Relaxed structures from a DFT study of an O vacancy holding one H in amorphous In-Sn-Zn oxide (In:Sn:Zn = 3:1:2)

They can include metastable forms and reference structures, such as a clean host or a free molecule. Learned potentials proposed many of the starting structures, and made any amorphous part.

A periodic cell (HIn30O84Sn10Zn20, charge +1), relaxed in r2SCAN:
145
Lattice="12.2567 0 0 0 12.2567 0 0 0 12.2567" pbc="T T T"
O 7.765 3.483 0.047
O 7.702 9.164 0.034
Zn 2.689 3.337 0.178
O 9.625 6.145 0.203
O 9.356 0.934 0.296
In 11.566 10.321 0.264
Zn 7.826 7.218 0.512
O 11.095 3.397 0.592
O 6.029 6.423 0.676
O 0.149 0.003 0.903
O 0.961 9.017 0.906
Sn 7.584 1.45 1.074
Sn 9.333 4.318 1.132
O 0.081 6.331 1.075
Sn 6.084 4.35 1.245
In 4.815 9.818 1.319
O 3.806 0.813 1.63
O 2.958 6.537 1.625
Zn 10.428 7.449 1.611
O 10.281 9.657 1.697
In 10.846 1.233 1.782
In 2.026 11.953 1.894
O 1.981 3.515 1.993
In 0.116 4.403 2.026
In 8.111 9.859 1.958
O 6.186 2.501 2.14
O 7.781 5.04 2.143
Sn 1.281 7.545 2.29
O 8.591 7.667 2.349
O 3.106 10.252 2.33
O 7.553 12.051 2.257
O 9.127 2.507 2.433
Zn 5.764 6.984 2.633
O 6.098 8.979 2.657
O 10.442 4.938 2.941
O 5.148 5.104 2.867
In 3.159 4.868 3.204
O 11.62 7.849 3.227
O 11.771 2.552 3.34
In 4.798 1.332 3.363
O 10.515 12.081 3.477
O 1.078 5.67 3.647
Zn 8.272 6.207 3.715
O 1.647 0.554 3.796
In 10.82 9.826 3.773
Zn 1.569 2.482 3.934
O 2.306 8.108 3.946
O 3.601 2.879 4.143
O 8.422 10.151 4.052
Sn 9.976 3.229 4.213
In 8.394 0.054 4.265
In 3.137 10.049 4.34
O 0.569 10.307 4.389
Zn 12.154 0.015 4.521
In 11.308 6.224 4.528
O 6.555 6.91 4.459
O 4.307 11.937 4.605
O 6.534 1.281 4.696
O 8.305 4.34 4.78
In 6.787 8.982 4.82
Zn 6.836 3.157 4.894
O 4.736 9.067 5.34
O 9.287 1.706 5.352
O 3.529 5.449 5.373
O 9.482 6.844 5.356
In 2.078 6.882 5.578
O 10.857 4.315 5.718
Zn 2.421 0.274 5.796
O 1.525 3.067 5.881
O 10.644 9.793 5.907
In 5.503 6.024 5.988
In 5.522 0.243 6.326
In 3.583 3.305 6.297
O 5.609 3.861 6.25
O 0.156 6.454 6.305
O 0.456 0.007 6.4
O 2.627 10.606 6.359
In 0.581 9.992 6.526
O 8.095 11.867 6.522
In 9.008 5.195 6.714
O 7.573 8.729 6.714
O 3.723 1.256 6.85
In 0.362 4.39 6.894
In 9.61 8.275 7.017
Zn 9.906 11.141 7.053
O 2.314 8.18 7.172
Sn 4.041 9.373 7.236
Sn 8.644 1.468 7.393
O 7.045 5.703 7.452
O 4.817 7.381 7.547
O 5.434 10.799 7.572
O 8.534 3.425 7.685
O 6.573 1.5 7.752
O 10.357 0.543 7.876
Zn 7.324 10.29 7.856
Zn 6.545 3.683 8.035
O 11.968 8.82 8.049
In 0.051 1.172 8.129
O 1.751 5.578 8.229
O 9.836 6.524 8.207
Zn 0.094 6.945 8.335
O 9.352 9.864 8.524
O 0.184 3.231 8.609
Zn 3.404 1.282 8.83
O 3.665 3.291 8.775
In 3.112 7.046 8.915
O 1.715 0.379 9
In 6.391 6.942 8.952
O 3.66 9.271 9.282
Zn 2.012 4.012 9.416
O 8.564 1.537 9.634
O 6.814 8.794 9.625
Zn 11.225 9.624 9.622
In 6.576 0.876 9.809
O 7.255 11.182 9.835
O 4.604 0.128 9.928
O 4.713 6.065 10.007
O 11.843 6.11 10.041
Zn 5.054 4.046 10.083
Zn 8.061 3.367 10.19
Sn 9.878 6.303 10.3
In 5.296 10.155 10.297
O 9.755 4.277 10.354
O 11.681 1.324 10.454
O 7.768 6.346 10.525
Sn 8.5 9.688 10.513
O 10 8.282 10.643
Zn 9.875 0.547 10.687
In 11.622 3.426 10.674
O 0.475 10.329 10.731
H 7.46 5.498 10.878
O 2.248 7.216 10.871
In 1.177 0.244 10.993
O 10.093 10.889 11.011
O 1.3 4.194 11.23
O 2.769 1.722 11.409
In 2.23 9.303 11.4
Zn 0.788 6.14 11.541
O 6.163 1.424 11.833
O 4.239 8.713 11.926
Sn 4.295 0.5 11.956
In 4.084 6.565 12.04
O 2.665 11.353 12.035
O 4.502 4.242 12.126
O 5.495 11.129 12.191

A periodic cell (HIn30O84Sn10Zn20, charge +1), relaxed in HSE06:
145
Lattice="12.2567 0 0 0 12.2567 0 0 0 12.2567" pbc="T T T"
O 7.728 9.174 0.034
O 7.77 3.481 0.056
Zn 2.678 3.344 0.174
O 9.611 6.129 0.191
O 9.367 0.95 0.317
In 11.555 10.341 0.294
Zn 7.832 7.221 0.499
O 11.082 3.421 0.594
O 6.035 6.415 0.659
O 0.145 0.004 0.93
O 0.94 9.011 0.947
Sn 7.59 1.456 1.079
Sn 9.325 4.32 1.139
O 0.072 6.332 1.074
Sn 6.085 4.35 1.241
In 4.799 9.825 1.326
O 3.841 0.779 1.631
O 2.935 6.539 1.614
Zn 10.424 7.431 1.622
O 10.286 9.675 1.726
In 10.835 1.227 1.813
In 2.039 11.972 1.893
O 1.961 3.534 1.995
In 0.098 4.412 2.021
In 8.12 9.854 1.96
O 6.183 2.501 2.12
O 7.774 5.039 2.139
Sn 1.263 7.524 2.303
O 8.589 7.667 2.342
O 3.109 10.275 2.345
O 7.58 12.065 2.257
O 9.128 2.524 2.434
Zn 5.785 6.98 2.617
O 6.097 8.985 2.636
O 5.13 5.113 2.831
O 10.438 4.946 2.947
In 3.154 4.879 3.186
O 11.611 7.841 3.241
O 11.748 2.561 3.336
In 4.799 1.34 3.359
O 10.511 12.08 3.5
O 1.072 5.676 3.628
Zn 8.275 6.204 3.72
O 1.629 0.57 3.775
In 10.826 9.82 3.791
Zn 1.564 2.496 3.919
O 2.28 8.111 3.947
O 8.396 10.154 4.046
O 3.606 2.887 4.119
Sn 9.971 3.239 4.213
In 8.394 0.048 4.267
In 3.128 10.038 4.342
O 0.551 10.311 4.416
Zn 12.162 0.014 4.532
In 11.311 6.221 4.538
O 6.549 6.913 4.455
O 4.266 11.965 4.614
O 6.519 1.265 4.694
O 8.311 4.337 4.784
In 6.773 8.98 4.801
Zn 6.859 3.134 4.926
O 9.256 1.722 5.334
O 3.543 5.463 5.346
O 4.734 9.075 5.321
O 9.486 6.827 5.361
In 2.094 6.883 5.576
O 10.861 4.313 5.717
Zn 2.44 0.262 5.783
O 1.541 3.124 5.856
O 10.637 9.759 5.919
In 5.513 6.021 5.985
O 5.601 3.864 6.247
In 5.496 0.26 6.323
In 3.587 3.31 6.258
O 0.179 6.444 6.294
O 0.477 0.016 6.415
O 2.631 10.582 6.352
In 0.582 10.018 6.536
O 8.126 11.87 6.516
In 9.011 5.184 6.718
O 7.554 8.751 6.69
O 3.714 1.282 6.851
In 0.363 4.395 6.897
In 9.557 8.266 7.001
Zn 9.911 11.125 7.067
O 2.354 8.159 7.167
Sn 4.059 9.361 7.219
Sn 8.651 1.457 7.385
O 7.053 5.707 7.44
O 4.836 7.37 7.533
O 5.431 10.804 7.521
O 6.588 1.473 7.746
O 8.533 3.406 7.662
O 10.373 0.556 7.845
Zn 7.316 10.306 7.842
Zn 6.55 3.67 8.028
In 0.053 1.171 8.143
O 12.046 8.874 8.081
O 1.754 5.6 8.234
O 9.824 6.533 8.191
Zn 0.123 6.983 8.321
O 9.346 9.844 8.519
O 0.18 3.227 8.597
Zn 3.404 1.296 8.837
O 3.66 3.295 8.806
In 6.386 6.926 8.949
In 3.126 7.063 8.92
O 1.709 0.4 9.024
O 3.712 9.258 9.25
Zn 2 4.028 9.402
O 8.567 1.512 9.628
O 6.812 8.767 9.644
Zn 11.228 9.603 9.648
In 6.585 0.855 9.805
O 7.241 11.155 9.82
O 4.611 0.141 9.935
O 4.706 6.085 10.015
O 11.839 6.159 10.027
Zn 5.044 4.051 10.101
Zn 8.089 3.349 10.2
O 9.785 4.276 10.327
Sn 9.882 6.297 10.28
In 5.299 10.13 10.304
O 11.689 1.318 10.469
O 7.781 6.317 10.488
Sn 8.496 9.674 10.501
O 9.977 8.268 10.629
Zn 9.878 0.538 10.711
In 11.623 3.408 10.684
O 0.471 10.326 10.783
H 7.468 5.49 10.868
O 2.249 7.235 10.873
In 1.185 0.235 11.005
O 10.081 10.87 11.02
O 1.279 4.192 11.223
O 2.767 1.699 11.456
Zn 0.781 6.146 11.527
In 2.201 9.292 11.475
O 6.188 1.381 11.835
Sn 4.306 0.489 11.954
In 4.085 6.572 12.047
O 4.211 8.712 11.952
O 2.661 11.349 12.049
O 4.501 4.249 12.14
O 5.473 11.104 12.178

A periodic cell (HIn30O84Sn10Zn20, charge +1), relaxed in r2SCAN:
145
Lattice="12.2567 0 0 0 12.2567 0 0 0 12.2567" pbc="T T T"
O 7.793 3.36 0.119
Zn 2.729 3.284 0.161
O 9.724 6.114 0.241
In 11.53 10.276 0.212
Zn 7.785 7.114 0.314
O 9.413 0.851 0.355
O 11.135 3.348 0.611
O 5.975 6.381 0.731
O 0.128 12.219 0.804
O 0.955 8.995 0.856
Sn 9.386 4.306 1.112
O 0.162 6.277 1.103
Sn 7.721 1.447 1.223
Sn 6.117 4.334 1.296
In 4.786 9.835 1.37
O 3.769 0.817 1.583
Zn 10.394 7.44 1.613
O 3.023 6.536 1.652
O 10.283 9.623 1.688
In 10.928 1.176 1.833
In 1.983 11.916 1.817
In 8.107 9.758 1.944
O 2.043 3.489 1.967
In 0.168 4.35 2.05
O 6.195 2.438 2.138
O 7.826 4.979 2.151
Sn 1.309 7.54 2.273
O 8.526 7.607 2.263
O 3.062 10.247 2.34
O 7.568 12.005 2.288
O 9.174 2.445 2.468
Zn 5.737 6.959 2.652
O 6.082 8.963 2.657
O 10.479 4.89 2.944
O 5.176 5.032 2.925
In 3.18 4.801 3.23
O 11.621 7.83 3.204
In 4.814 1.25 3.344
O 11.811 2.527 3.363
O 10.587 12.018 3.527
O 1.592 0.469 3.657
O 1.126 5.639 3.662
Zn 8.258 6.205 3.7
In 10.829 9.802 3.783
O 2.312 8.141 3.919
Zn 1.623 2.336 4.012
O 8.437 10.089 4.034
O 3.62 2.799 4.158
Sn 10.009 3.199 4.231
In 8.423 12.247 4.286
In 3.054 10.176 4.388
In 11.328 6.2 4.507
O 6.538 6.901 4.465
O 0.612 10.232 4.48
O 4.537 11.776 4.497
Zn 0.007 12.188 4.606
O 6.57 1.29 4.698
O 8.331 4.301 4.777
In 6.705 9.003 4.79
Zn 6.822 3.167 4.876
O 9.483 6.798 5.315
O 4.654 9.019 5.344
O 9.357 1.651 5.362
O 3.548 5.418 5.399
In 2.11 6.88 5.522
O 10.89 4.289 5.724
O 1.557 2.977 5.935
O 10.645 9.723 5.926
In 5.524 6.043 6.045
In 5.524 0.185 6.275
In 3.623 3.253 6.297
O 5.629 3.867 6.265
O 0.186 6.448 6.269
O 2.624 10.596 6.472
O 8.096 11.82 6.49
O 7.539 8.711 6.647
In 0.582 9.821 6.563
O 0.309 12.17 6.551
In 9.039 5.157 6.705
Zn 2.227 0.194 6.831
In 0.416 4.383 6.859
O 3.8 1.233 6.956
In 9.543 8.217 6.97
Zn 9.897 11.087 7.057
O 2.344 8.142 7.153
Sn 8.614 1.444 7.344
Sn 4.072 9.318 7.262
O 7.097 5.704 7.473
O 4.859 7.344 7.646
O 5.438 10.772 7.573
O 6.574 1.468 7.703
O 8.55 3.39 7.664
Zn 7.293 10.195 7.869
O 10.235 0.471 7.985
Zn 6.583 3.682 8.028
O 12.003 8.736 8.108
In 12.126 1.231 8.207
O 9.928 6.492 8.176
O 1.698 5.581 8.254
Zn 12.221 6.835 8.357
O 9.321 9.786 8.504
O 0.141 3.266 8.603
O 3.67 3.379 8.775
O 1.719 0.494 8.88
In 3.1 7.011 8.912
Zn 3.454 1.445 9.007
In 6.46 6.802 9.117
O 3.642 9.266 9.317
Zn 1.993 4.038 9.425
O 6.814 8.758 9.573
Zn 11.206 9.592 9.601
In 6.581 0.799 9.715
O 8.484 1.586 9.71
O 4.616 0.133 9.935
O 7.242 11.13 9.876
Zn 5.118 4.069 10.07
O 4.669 6.034 10.081
O 11.784 5.995 10.099
Zn 7.979 3.472 10.259
Sn 9.803 6.268 10.325
O 11.66 1.331 10.418
O 9.73 4.225 10.419
In 5.327 10.054 10.364
Sn 8.512 9.627 10.502
O 7.813 6.292 10.619
Zn 9.817 0.562 10.7
In 11.624 3.475 10.687
O 10.057 8.271 10.678
O 0.473 10.343 10.672
In 1.132 0.207 10.914
O 2.237 7.198 10.872
O 10.079 10.885 10.964
O 1.336 4.17 11.246
O 2.753 1.686 11.304
In 2.216 9.278 11.337
Zn 0.774 6.123 11.55
H 5.921 2.372 11.818
Sn 4.213 0.416 11.934
O 6.132 1.418 11.852
O 4.243 8.733 11.945
O 2.63 11.322 11.972
O 4.646 3.998 12.114
In 4.073 6.593 12.065
O 5.491 11.142 12.22
O 7.657 9.13 12.255

A periodic cell (HIn30O84Sn10Zn20, charge +1), relaxed in HSE06:
145
Lattice="12.2567 0 0 0 12.2567 0 0 0 12.2567" pbc="T T T"
O 7.801 3.357 0.128
Zn 2.712 3.288 0.167
O 9.701 6.093 0.229
In 11.523 10.295 0.239
Zn 7.789 7.107 0.285
O 9.431 0.863 0.387
O 11.117 3.383 0.608
O 5.978 6.372 0.71
O 0.127 12.218 0.826
O 0.944 8.994 0.89
Sn 9.372 4.308 1.129
O 0.136 6.291 1.102
Sn 7.734 1.458 1.238
Sn 6.109 4.33 1.292
In 4.779 9.847 1.378
O 3.798 0.79 1.58
O 2.984 6.529 1.626
Zn 10.395 7.418 1.618
O 10.291 9.629 1.709
In 1.996 11.929 1.816
In 10.925 1.163 1.87
In 8.12 9.735 1.945
O 2.014 3.508 1.978
In 0.144 4.368 2.041
O 6.199 2.441 2.131
O 7.808 4.975 2.149
Sn 1.29 7.526 2.285
O 8.526 7.598 2.257
O 7.59 12.021 2.291
O 3.072 10.27 2.355
O 9.172 2.466 2.468
Zn 5.78 6.956 2.633
O 6.083 8.97 2.641
O 5.153 5.05 2.887
O 10.468 4.905 2.952
In 3.171 4.822 3.21
O 11.615 7.827 3.222
In 4.819 1.257 3.337
O 11.778 2.543 3.351
O 10.584 12.007 3.548
O 1.548 0.502 3.616
O 1.119 5.655 3.638
Zn 8.265 6.197 3.709
In 10.839 9.798 3.795
O 2.297 8.143 3.917
Zn 1.628 2.362 3.974
O 8.415 10.084 4.023
O 3.632 2.81 4.128
Sn 10.004 3.211 4.231
In 8.421 12.235 4.284
In 3.064 10.167 4.394
In 11.33 6.201 4.519
O 6.536 6.9 4.465
O 0.607 10.235 4.499
O 4.493 11.809 4.504
Zn 0.019 12.187 4.622
O 6.555 1.276 4.701
O 8.335 4.297 4.783
In 6.703 8.993 4.778
Zn 6.835 3.149 4.897
O 9.331 1.661 5.335
O 9.488 6.783 5.324
O 4.663 9.033 5.335
O 3.558 5.435 5.37
In 2.123 6.886 5.519
O 10.891 4.287 5.725
O 1.57 3.04 5.893
O 10.644 9.696 5.932
In 5.528 6.035 6.042
In 5.495 0.196 6.269
In 3.62 3.253 6.25
O 5.614 3.865 6.26
O 0.208 6.434 6.256
O 2.63 10.572 6.473
O 8.126 11.818 6.472
O 7.532 8.728 6.633
In 0.58 9.838 6.566
O 0.322 12.167 6.573
In 9.041 5.147 6.712
Zn 2.244 0.159 6.878
In 0.415 4.386 6.862
O 3.788 1.255 6.954
In 9.508 8.212 6.958
O 2.38 8.126 7.148
Zn 9.9 11.076 7.066
Sn 8.618 1.432 7.315
Sn 4.09 9.304 7.253
O 7.098 5.7 7.461
O 5.435 10.775 7.532
O 8.54 3.368 7.634
O 4.872 7.331 7.635
O 6.593 1.431 7.696
O 10.245 0.494 7.95
Zn 7.284 10.202 7.865
Zn 6.578 3.659 8.017
O 12.07 8.775 8.133
In 12.126 1.226 8.226
O 9.92 6.504 8.159
O 1.696 5.604 8.26
Zn 12.241 6.864 8.349
O 9.322 9.776 8.501
O 0.143 3.259 8.591
O 3.657 3.392 8.802
O 1.717 0.504 8.9
In 3.111 7.024 8.916
Zn 3.455 1.469 9.009
In 6.461 6.783 9.109
O 3.689 9.255 9.298
Zn 1.975 4.057 9.42
O 6.82 8.731 9.585
Zn 11.212 9.569 9.625
In 6.596 0.78 9.713
O 8.488 1.562 9.719
O 4.626 0.183 9.942
O 7.223 11.101 9.864
Zn 5.098 4.073 10.091
O 11.78 6.038 10.09
O 4.666 6.056 10.091
Zn 8.008 3.451 10.268
Sn 9.806 6.262 10.306
O 11.671 1.326 10.426
O 9.758 4.226 10.363
In 5.336 10.007 10.385
Sn 8.512 9.617 10.492
O 7.826 6.279 10.589
Zn 9.822 0.555 10.732
In 11.622 3.461 10.695
O 10.036 8.259 10.663
O 0.469 10.341 10.717
In 1.138 0.199 10.926
O 2.239 7.218 10.873
O 10.069 10.868 10.98
O 1.311 4.171 11.246
O 2.734 1.666 11.351
In 2.195 9.272 11.398
Zn 0.767 6.133 11.543
H 5.97 2.338 11.826
Sn 4.218 0.412 11.928
O 6.161 1.387 11.871
O 4.225 8.736 11.969
O 2.632 11.319 11.978
O 4.637 3.998 12.133
In 4.072 6.606 12.071
O 5.468 11.121 12.202
O 7.679 9.134 12.252

A periodic cell (HIn30O84Sn10Zn20, charge +1), relaxed in r2SCAN:
145
Lattice="12.2567 0 0 0 12.2567 0 0 0 12.2567" pbc="T T T"
O 7.822 3.435 0.127
O 4.422 4.197 0.096
Zn 2.626 3.228 0.236
O 9.753 6.129 0.242
Zn 7.797 7.135 0.243
In 11.554 10.236 0.204
O 9.392 0.882 0.336
O 11.14 3.355 0.62
O 6.016 6.373 0.678
O 0.976 8.958 0.792
O 0.116 12.197 0.794
O 0.221 6.237 1.046
Sn 7.639 1.456 1.139
Sn 9.39 4.321 1.164
Sn 6.148 4.34 1.297
In 4.688 9.758 1.315
O 3.817 0.776 1.633
Zn 10.303 7.486 1.632
O 3.013 6.573 1.697
O 10.253 9.638 1.669
In 10.884 1.178 1.812
In 1.998 11.892 1.769
In 8.047 9.82 1.922
O 1.992 3.514 2.027
In 0.127 4.385 2.088
O 7.84 5.022 2.184
O 6.254 2.523 2.271
Sn 1.267 7.553 2.257
O 8.44 7.644 2.256
O 7.534 12.044 2.281
O 3.053 10.249 2.388
O 9.156 2.476 2.455
Zn 5.915 6.988 2.602
O 6.039 9.013 2.641
O 5.263 5.083 2.943
O 10.471 4.922 2.971
In 3.236 4.891 3.135
O 11.568 7.827 3.184
O 11.768 2.517 3.348
In 4.818 1.224 3.374
O 10.538 12.044 3.505
O 1.591 0.498 3.579
O 1.083 5.688 3.691
Zn 8.288 6.228 3.721
In 10.788 9.843 3.749
Zn 1.655 2.372 3.85
O 2.17 8.214 3.946
O 8.374 10.125 4.024
O 3.66 2.858 4.058
Sn 9.987 3.193 4.239
In 8.378 0.034 4.277
In 3 10.204 4.423
O 0.537 10.335 4.437
Zn 12.236 0.059 4.525
O 6.585 6.972 4.477
Zn 6.704 3.257 4.553
In 11.36 6.216 4.556
O 6.54 1.306 4.716
O 4.385 11.877 4.669
O 8.309 4.291 4.786
In 6.603 9.081 4.761
O 3.594 5.525 5.236
O 9.489 6.794 5.315
O 9.369 1.64 5.376
O 4.56 9.004 5.373
In 2.12 6.916 5.508
O 10.905 4.307 5.722
O 1.518 2.949 5.768
O 10.579 9.685 5.883
In 5.548 6.1 6.019
In 3.534 3.418 6.113
O 5.579 3.905 6.132
In 5.493 0.288 6.356
O 0.249 6.383 6.401
O 0.389 0.028 6.473
In 0.47 10.021 6.51
O 2.553 10.565 6.523
O 8.095 11.819 6.492
O 7.383 8.802 6.646
In 9.045 5.138 6.703
Zn 2.32 0.243 6.768
In 0.468 4.311 6.845
In 9.341 8.249 6.895
Zn 9.856 11.055 7.021
O 3.775 1.463 7.072
O 2.377 7.984 7.264
Sn 4.013 9.29 7.322
Sn 8.662 1.428 7.378
O 7.093 5.681 7.467
O 5.341 10.807 7.587
O 6.63 1.441 7.714
O 8.624 3.383 7.679
O 4.894 7.338 7.678
Zn 6.604 3.6 7.761
O 10.306 0.415 7.917
O 2.436 4.904 7.864
Zn 7.244 10.339 7.853
O 9.889 6.582 8.133
O 12.095 8.948 8.109
In 12.166 1.185 8.215
Zn 11.957 7.055 8.205
O 9.287 9.771 8.469
O 0.238 3.226 8.617
In 3.13 6.725 8.818
O 1.76 0.471 8.892
Zn 3.462 1.393 9.072
In 6.477 6.799 9.13
Zn 2.062 3.787 9.41
O 3.622 9.363 9.352
H 3.65 3.102 9.457
O 6.788 8.776 9.595
Zn 11.184 9.672 9.588
O 8.645 1.565 9.659
O 6.392 3.287 9.672
O 7.256 11.217 9.809
In 6.643 1.011 9.858
O 11.881 6.161 9.926
O 4.677 0.202 9.973
O 4.713 5.936 10.075
Zn 8.22 3.454 10.299
O 9.904 4.286 10.35
Sn 9.877 6.317 10.315
In 5.328 10.184 10.268
O 11.718 1.278 10.419
Zn 4.887 4.019 10.469
Sn 8.483 9.661 10.464
O 7.88 6.266 10.572
Zn 9.859 0.524 10.719
In 11.676 3.372 10.74
O 2.283 7.097 10.743
O 10.064 8.307 10.655
O 0.499 10.339 10.673
In 1.198 0.15 10.946
O 10.097 10.87 10.944
O 1.354 4.147 11.181
In 2.256 9.235 11.196
O 2.758 1.637 11.429
Zn 0.774 6.125 11.474
O 6.192 1.381 11.947
O 4.187 8.642 11.932
Sn 4.354 0.443 12
O 2.713 11.286 11.982
In 4.055 6.547 12.081
O 7.705 9.136 12.236
O 5.495 11.041 12.207

A periodic cell (HIn30O84Sn10Zn20, charge +1), relaxed in HSE06:
145
Lattice="12.2567 0 0 0 12.2567 0 0 0 12.2567" pbc="T T T"
O 7.815 3.438 0.139
O 4.429 4.199 0.094
Zn 2.621 3.239 0.23
O 9.72 6.114 0.234
Zn 7.801 7.13 0.218
In 11.562 10.25 0.225
O 9.405 0.91 0.352
O 11.117 3.391 0.616
O 6.023 6.359 0.661
O 0.976 8.963 0.821
O 0.116 12.194 0.806
O 0.188 6.262 1.048
Sn 7.644 1.46 1.145
Sn 9.37 4.322 1.178
Sn 6.138 4.336 1.308
In 4.69 9.761 1.322
O 3.85 0.735 1.634
Zn 10.308 7.467 1.639
O 2.97 6.555 1.674
O 10.27 9.638 1.686
In 10.879 1.169 1.838
In 2.012 11.891 1.764
In 8.067 9.799 1.928
O 1.968 3.543 2.02
In 0.106 4.406 2.07
O 6.245 2.514 2.249
O 7.822 5.017 2.191
Sn 1.255 7.546 2.267
O 8.445 7.637 2.265
O 7.574 12.052 2.277
O 3.077 10.27 2.408
O 9.152 2.494 2.456
Zn 5.953 6.986 2.585
O 6.047 9.014 2.632
O 5.23 5.109 2.909
O 10.46 4.935 2.972
In 3.219 4.908 3.124
O 11.572 7.827 3.204
O 11.741 2.537 3.331
In 4.806 1.233 3.375
O 1.546 0.532 3.525
O 10.544 12.036 3.518
O 1.072 5.697 3.676
Zn 8.296 6.22 3.736
Zn 1.642 2.395 3.823
In 10.81 9.841 3.755
O 2.176 8.202 3.947
O 3.658 2.869 4.03
O 8.357 10.125 4.019
Sn 9.985 3.203 4.234
In 8.382 0.022 4.272
In 3.017 10.191 4.432
Zn 12.253 0.048 4.535
O 6.578 6.96 4.483
O 0.547 10.33 4.453
Zn 6.742 3.214 4.619
In 11.362 6.211 4.561
O 6.519 1.279 4.71
O 4.317 11.928 4.699
O 8.317 4.291 4.793
In 6.619 9.059 4.756
O 3.59 5.522 5.234
O 9.333 1.654 5.348
O 9.501 6.785 5.328
O 4.586 9.036 5.376
In 2.123 6.912 5.512
O 1.531 2.994 5.744
O 10.908 4.304 5.718
O 10.582 9.686 5.88
In 5.546 6.085 6.019
In 3.541 3.402 6.073
O 5.569 3.899 6.142
In 5.475 0.29 6.361
O 0.257 6.376 6.389
O 0.407 0.024 6.49
In 0.473 10.031 6.515
O 2.557 10.54 6.527
O 8.111 11.826 6.482
O 7.405 8.807 6.634
In 9.048 5.138 6.706
Zn 2.34 0.216 6.785
In 0.47 4.312 6.842
In 9.35 8.254 6.891
Zn 9.857 11.057 7.03
O 3.77 1.475 7.076
O 2.403 7.975 7.258
Sn 4.025 9.283 7.32
Sn 8.663 1.424 7.36
O 7.089 5.676 7.463
O 8.618 3.372 7.646
O 5.343 10.805 7.576
O 6.641 1.422 7.708
O 4.902 7.335 7.666
Zn 6.614 3.595 7.772
Zn 7.252 10.341 7.842
O 10.319 0.447 7.876
O 2.397 4.95 7.892
O 9.886 6.585 8.12
O 12.099 8.959 8.102
In 12.172 1.182 8.227
Zn 11.952 7.061 8.195
O 9.288 9.773 8.468
O 0.224 3.218 8.599
In 3.139 6.738 8.825
O 1.757 0.478 8.911
Zn 3.467 1.396 9.076
In 6.479 6.808 9.116
Zn 2.024 3.814 9.41
O 3.648 9.353 9.35
H 3.618 3.118 9.471
O 6.792 8.774 9.606
Zn 11.194 9.645 9.61
O 8.649 1.55 9.654
O 6.391 3.266 9.677
O 7.259 11.207 9.806
In 6.656 1.001 9.854
O 11.864 6.185 9.928
O 4.689 0.214 9.978
O 4.719 5.956 10.075
In 5.336 10.193 10.246
Zn 8.224 3.434 10.32
O 9.908 4.284 10.316
Sn 9.87 6.308 10.301
O 11.729 1.276 10.425
Zn 4.907 4.041 10.47
O 7.884 6.263 10.536
Sn 8.486 9.658 10.459
O 10.04 8.292 10.633
Zn 9.862 0.516 10.739
In 11.656 3.36 10.748
O 2.287 7.102 10.744
O 0.506 10.328 10.7
In 1.206 0.146 10.955
O 10.098 10.854 10.959
O 1.317 4.142 11.188
In 2.257 9.229 11.228
O 2.767 1.623 11.459
Zn 0.767 6.132 11.471
O 6.218 1.337 11.948
Sn 4.366 0.435 11.999
O 4.157 8.629 11.973
O 2.708 11.288 11.986
In 4.06 6.548 12.09
O 7.739 9.139 12.239
O 5.468 11.015 12.183
